Relaxed surfaces of Mg5O7Li4 (P-3m1)

Miller indices refer to the conventional cell with roughly a = 3.0 Å, c = 17.2 Å. A slab's termination, or an adsorbate's site, needn't be the most stable one. Unless it was free, the lattice is the bulk crystal's, which may come from another functional.

A (0001) slab (4 Li, 5 Mg and 7 O atoms), relaxed in r2SCAN with the first 8 atoms held:
16
Lattice="3.0294 0 0 -1.5147 2.6235 0 0 0 30.5378" pbc="T T F"
Mg 1.515 0.875 11.479
O 0 1.749 12.69
Li 0 0 13.385
Li 0 1.749 14.741
O 0 0 15.437
Mg 1.515 0.875 16.647
O 0 1.749 17.854
Mg 0 0 19.059
Li 0 0 7.167
O 1.515 0.875 7.855
Mg 0 1.749 9.065
O 0 0 10.273
O 1.515 0.875 20.265
Mg 0 1.749 21.473
O 0 0 22.683
Li 1.515 0.875 23.37

A (10-16) slab (24 Li, 30 Mg and 42 O atoms), relaxed in r2SCAN:
96
Lattice="3.0294 0 0 0 23.5925 0 0 0 25.0167" pbc="T T F"
Li 1.515 9.582 7.145
O 0 10.635 7.186
O 0 0.25 7.306
Li 1.515 22.787 7.286
Mg 1.515 12.008 7.416
Mg 1.515 1.628 7.507
O 0 3.081 7.64
Li 1.515 7.006 7.616
O 0 13.447 7.587
Mg 1.515 4.485 7.817
O 0 5.983 7.845
Mg 1.515 14.842 7.798
Li 1.515 20.227 7.827
O 0 16.3 7.897
Mg 1.515 17.713 8.062
O 0 19.208 8.07
O 1.515 8.671 8.929
O 1.515 21.907 9.099
Li 0 7.581 9.169
Mg 0 10.176 9.205
Mg 0 23.413 9.336
Li 0 20.831 9.378
O 1.515 11.654 9.5
O 1.515 1.307 9.595
Mg 0 2.774 9.738
Li 0 5.393 9.655
Mg 0 13.105 9.679
O 1.515 4.279 9.881
O 1.515 14.588 9.864
Li 0 18.657 9.896
Mg 0 16.05 10.004
O 1.515 17.551 10.129
O 0 6.916 10.965
Mg 1.515 8.392 11.147
Li 1.515 5.799 11.176
O 0 20.196 11.205
O 0 9.858 11.339
Li 1.515 19.079 11.431
Mg 1.515 21.659 11.355
O 0 23.116 11.495
Li 1.515 3.612 11.628
Mg 1.515 11.345 11.556
Mg 1.515 1.009 11.656
O 0 2.499 11.831
O 0 12.826 11.771
Mg 1.515 14.296 11.936
Li 1.515 16.898 11.886
O 0 15.792 12.088
O 1.515 5.137 12.928
Li 0 4.03 13.13
Mg 0 6.632 13.081
O 1.515 8.103 13.246
O 1.515 18.429 13.186
Li 0 17.317 13.389
Mg 0 19.919 13.36
Mg 0 9.583 13.461
O 1.515 21.405 13.521
Li 0 1.85 13.586
O 1.515 11.07 13.678
Mg 0 22.862 13.662
O 1.515 0.732 13.812
Li 0 15.13 13.841
Mg 0 12.537 13.869
O 1.515 14.012 14.052
O 0 3.378 14.888
Mg 1.515 4.879 15.013
Li 1.515 2.271 15.121
O 0 16.649 15.135
O 0 6.34 15.153
Mg 1.515 7.823 15.338
Mg 1.515 18.154 15.279
Li 1.515 15.535 15.361
O 0 19.622 15.422
O 0 9.274 15.516
Li 1.515 0.098 15.639
Mg 1.515 21.108 15.681
Mg 1.515 10.752 15.811
Li 1.515 13.347 15.848
O 0 22.613 15.918
O 0 12.258 16.087
O 1.515 1.72 16.946
Mg 0 3.216 16.955
O 1.515 4.629 17.119
Li 0 0.701 17.19
Mg 0 6.086 17.219
O 1.515 14.945 17.172
Mg 0 16.443 17.199
O 1.515 7.481 17.43
Li 0 13.922 17.401
O 1.515 17.847 17.377
Mg 0 19.301 17.51
Mg 0 8.92 17.601
O 1.515 20.678 17.711
Li 0 21.734 17.73
O 1.515 10.293 17.831
Li 0 11.346 17.871

A (10-13) slab (20 Li, 25 Mg and 35 O atoms), relaxed in r2SCAN with the first 30 atoms held:
80
Lattice="3.0294 0 0 1.5147 19.2553 0 0 0 26.0101" pbc="T T F"
Li 1.515 1.961 10.982
Li 3.029 8.715 11.132
Mg 1.515 14.966 11.057
O 3.029 13.508 11.362
O 1.515 7.723 11.646
Mg 1.515 12.05 11.667
Mg 3.029 6.26 11.949
Li 1.515 0.009 12.024
O 3.029 10.587 11.97
O 1.515 4.802 12.254
Li 1.515 9.595 12.484
O 1.515 18.272 12.537
Mg 3.029 3.344 12.559
Mg 3.029 16.81 12.841
O 1.515 1.881 12.862
O 1.515 15.351 13.146
Li 3.029 0.889 13.376
Li 1.515 7.643 13.526
Mg 3.029 13.894 13.451
O 1.515 12.436 13.756
O 3.029 6.65 14.04
Mg 3.029 10.977 14.061
Mg 1.515 5.188 14.343
O 1.515 9.515 14.365
Li 1.515 18.192 14.418
O 3.029 3.73 14.648
Li 3.029 8.523 14.878
O 3.029 17.2 14.932
Mg 1.515 2.272 14.953
Mg 1.515 15.737 15.235
Li 1.515 10.259 5.742
O 3.03 9.955 6.578
Li 1.515 2.094 7.111
Mg 3.029 8.192 7.35
O 1.515 6.896 7.457
O 3.029 1.107 7.7
Mg 3.029 5.424 7.837
O 1.515 4.018 7.986
Li 1.515 10.357 8.098
Mg 3.029 18.928 8.121
O 1.515 17.473 8.394
Li 3.029 3.002 8.517
Mg 3.029 16.036 8.747
O 1.515 14.599 8.988
O 3.029 8.759 9.243
Mg 3.029 13.139 9.311
O 1.515 11.736 9.486
Li 3.029 1.098 9.616
Mg 1.515 7.388 9.599
O 3.029 5.857 9.858
Li 3.029 10.591 9.953
O 1.515 0.095 10.152
Mg 1.515 4.405 10.172
O 3.029 2.945 10.435
Mg 1.515 17.888 10.469
O 3.029 16.426 10.787
O 3.029 0.755 15.229
O 3.029 14.282 15.534
Mg 1.515 12.854 15.802
Li 3.029 19.042 15.758
Li 3.029 6.638 16.193
O 3.029 11.402 16.159
Mg 1.515 9.886 16.345
O 1.515 5.494 16.412
Mg 3.029 4.133 16.756
O 3.029 8.613 16.802
Li 3.029 17.157 16.862
O 1.515 2.527 17.062
Mg 3.029 1.152 17.25
O 1.515 16.104 17.386
Mg 3.029 14.733 17.574
O 3.029 18.946 17.687
O 1.515 13.262 17.923
Mg 3.029 11.933 18.142
Li 1.515 5.526 18.325
Li 1.515 18.006 18.29
Mg 3.029 9.224 18.564
O 1.515 10.416 18.662
O 3.029 4.529 18.76
Li 1.515 3.489 18.897
